Relaxed structures: Fm-3m PbS(111) on R-3c Al2O3(0001)

4 cells of PbS(111) on 3 of Al2O3(0001), with [10-1] along [10-10]; the film is strained by −2.1% and −2.1% in the plane and +2.7% along its normal. The learned potential PET-MAD placed the film on the substrate, for up to three pairs of terminations. DFT then relaxed up to 6 Å on each side of the interface, with the rest of the substrate held and the rest of the film rigid, and the same atoms of each slab alone.

The interface (48 Al, 72 O, 28 Pb and 28 S atoms), relaxed in r2SCAN+rVV10:
176
Lattice="0 8.2256 0 -7.1236 -4.1128 0 0 0 56" pbc="T T F"
Al -2.374 -1.37 7.242
Al -4.748 2.742 7.242
Al 0.001 2.742 7.242
O -6.32 -2.845 7.435
O -4.053 -1.332 7.434
O -6.249 0.062 7.434
O -1.5 0.062 7.434
O -3.945 1.268 7.435
O -6.427 2.781 7.434
O -1.678 2.781 7.434
O -3.874 4.175 7.434
O -1.571 5.381 7.435
Al -2.374 1.37 8.317
Al -4.749 5.483 8.317
Al 0 5.483 8.317
Al -4.749 0 8.581
Al 0 0 8.581
Al -2.374 4.112 8.581
O -5.489 -1.463 9.581
O -3.112 0.089 9.581
O -5.646 1.371 9.582
O -0.896 1.371 9.582
O -3.115 2.649 9.581
O -5.486 4.202 9.581
O -0.737 4.202 9.581
O -3.271 5.484 9.582
O -0.74 6.762 9.581
Al -4.749 2.741 10.456
Al 0 2.741 10.456
Al -2.374 6.854 10.456
Al -4.749 -2.742 10.913
Al -2.375 1.371 10.913
Al 0 5.484 10.913
O -6.396 -2.631 11.758
O -3.829 -1.371 11.758
O -6.396 -0.111 11.758
O -1.647 -0.111 11.758
O -4.022 1.482 11.758
O -6.203 2.742 11.758
O -1.454 2.742 11.758
O -4.022 4.001 11.758
O -1.647 5.595 11.758
Al -4.749 0 12.597
Al 0 0 12.597
Al -2.374 4.113 12.597
Al -2.374 -1.371 13.079
Al -4.749 2.742 13.079
Al 0 2.742 13.079
O -5.476 -1.259 13.917
O -3.295 0 13.917
O -5.476 1.26 13.917
O -0.727 1.259 13.917
O -3.102 2.853 13.917
O -5.669 4.113 13.917
O -0.92 4.113 13.917
O -3.102 5.372 13.917
O -0.727 6.966 13.917
Al -4.749 -2.742 14.755
Al -2.374 1.371 14.755
Al 0 5.484 14.755
Al -4.749 0 15.238
Al 0 0 15.238
Al -2.374 4.113 15.238
O -6.203 -2.742 16.076
O -4.022 -1.482 16.076
O -6.396 0.111 16.076
O -1.647 0.111 16.076
O -3.829 1.371 16.076
O -6.396 2.63 16.076
O -1.647 2.631 16.076
O -4.022 4.224 16.076
O -1.454 5.484 16.076
Al -2.374 -1.371 16.914
Al -4.749 2.742 16.914
Al 0 2.742 16.914
Al -4.749 -2.742 17.397
Al -2.374 1.371 17.397
Al 0 5.484 17.397
O -5.669 -1.371 18.235
O -3.102 -0.111 18.235
O -5.476 1.482 18.235
O -0.727 1.482 18.235
O -3.295 2.742 18.235
O -5.476 4.001 18.235
O -0.727 4.001 18.235
O -3.102 5.595 18.235
O -0.92 6.855 18.235
Al -4.764 -0.024 19.091
Al -0.017 0.034 19.096
Al -2.342 4.112 19.107
Al -4.747 2.739 19.412
Al -0.003 2.746 19.59
Al -2.364 6.846 19.584
O -6.383 -2.857 20.387
O -4.028 -1.264 20.396
O -6.211 0.006 20.411
O -1.442 -0.001 20.395
O -1.659 2.844 20.398
O -1.65 5.355 20.428
O -4.028 1.364 20.462
O -6.268 2.795 20.512
O -3.923 4.051 20.479
Al -4.779 -2.697 21.408
Al -2.325 1.377 21.438
Al -0.023 5.424 21.537
Al -4.769 -0.056 21.708
Al -0.044 0.025 21.744
Al -2.328 4.112 21.758
Al -4.781 2.737 21.893
O -3.153 0.063 22.516
O -3.143 2.699 22.535
O -5.532 4.198 22.528
O -0.735 6.806 22.542
O -5.488 -1.437 22.586
O -5.566 1.319 22.562
O -0.871 1.361 22.56
O -0.777 4.143 22.628
O -3.236 5.467 22.571
Al -2.338 6.873 23.185
Al -0.001 2.708 23.273
Pb -3.888 1.329 24.697
Pb -4.577 4.911 24.692
S -2.752 -1.177 25.414
S -6.798 -1.958 25.461
S -6.212 1.483 26.373
S -2.702 3.303 26.489
Pb -5.226 -0.651 27.688
Pb -1.432 1.349 27.808
Pb -1.524 5.491 27.817
Pb -5.084 3.407 28.055
S -0.299 3.327 29.41
S -3.899 1.366 29.489
S -3.798 5.423 29.863
S -0.292 7.408 29.877
Pb -6.223 -2.803 31.442
Pb -2.662 -0.747 31.442
Pb -6.223 1.31 31.442
Pb -2.662 3.366 31.442
S -5.036 -0.747 33.204
S -1.474 1.31 33.204
S -5.036 3.366 33.204
S -1.474 5.423 33.204
Pb -3.849 1.31 34.966
Pb -0.287 3.366 34.966
Pb -3.849 5.423 34.966
Pb -0.287 7.479 34.966
S -6.223 -2.803 36.728
S -2.662 -0.747 36.728
S -6.223 1.31 36.728
S -2.662 3.366 36.728
Pb -5.036 -0.747 38.489
Pb -1.474 1.31 38.489
Pb -5.036 3.366 38.489
Pb -1.474 5.423 38.489
S -3.849 1.31 40.251
S -0.287 3.366 40.251
S -3.849 5.423 40.251
S -0.287 7.479 40.251
Pb -6.223 -2.803 42.013
Pb -2.662 -0.747 42.013
Pb -6.223 1.31 42.013
Pb -2.662 3.366 42.013
S -1.53 1.308 43.724
S -1.53 5.421 43.724
S -4.967 -0.75 43.847
S -4.967 3.363 43.847
Pb -3.848 1.307 45.546
Pb -3.848 5.42 45.546
Pb -0.246 3.366 45.563
Pb -0.246 7.479 45.563
S -6.292 -2.802 47.213
S -6.292 1.31 47.213
S -2.512 -0.753 47.481
S -2.512 3.36 47.481
Pb -1.268 1.306 48.786
Pb -1.268 5.418 48.786

The strained slab of Fm-3m PbS(111) alone (28 Pb and 28 S atoms), relaxed in r2SCAN+rVV10:
56
Lattice="0 8.2256 0 -7.1236 -4.1128 0 0 0 38.4" pbc="T T F"
Pb -4.033 1.323 7.205
Pb -4.033 5.436 7.205
S -2.769 -0.734 8.486
S -2.77 3.378 8.487
S -6.185 -2.8 8.726
S -6.185 1.314 8.727
Pb -5.09 -0.735 10.364
Pb -1.479 1.326 10.414
Pb -5.09 3.377 10.364
Pb -1.479 5.439 10.415
S -0.344 3.379 12.081
S -0.344 7.492 12.082
S -3.81 1.315 12.213
S -3.81 5.428 12.213
Pb -6.225 -2.794 13.912
Pb -2.663 -0.738 13.912
Pb -6.225 1.318 13.912
Pb -2.663 3.375 13.912
S -5.038 -0.738 15.674
S -1.476 1.318 15.674
S -5.038 3.375 15.674
S -1.476 5.431 15.674
Pb -3.851 1.318 17.435
Pb -0.289 3.375 17.435
Pb -3.851 5.431 17.435
Pb -0.289 7.488 17.435
S -6.225 -2.794 19.197
S -2.663 -0.738 19.197
S -6.225 1.318 19.197
S -2.663 3.375 19.197
Pb -5.038 -0.738 20.959
Pb -1.476 1.318 20.959
Pb -5.038 3.375 20.959
Pb -1.476 5.431 20.959
S -3.851 1.318 22.721
S -0.289 3.375 22.721
S -3.851 5.431 22.721
S -0.289 7.488 22.721
Pb -6.225 -2.794 24.483
Pb -2.663 -0.738 24.483
Pb -6.225 1.318 24.483
Pb -2.663 3.375 24.483
S -1.532 1.317 26.194
S -1.532 5.43 26.194
S -4.969 -0.741 26.316
S -4.969 3.371 26.316
Pb -3.85 1.316 28.015
Pb -0.248 3.374 28.033
Pb -3.85 5.429 28.015
Pb -0.248 7.487 28.033
S -6.294 -2.794 29.683
S -6.294 1.319 29.683
S -2.514 -0.744 29.95
S -2.514 3.369 29.95
Pb -1.27 1.314 31.256
Pb -1.27 5.427 31.256
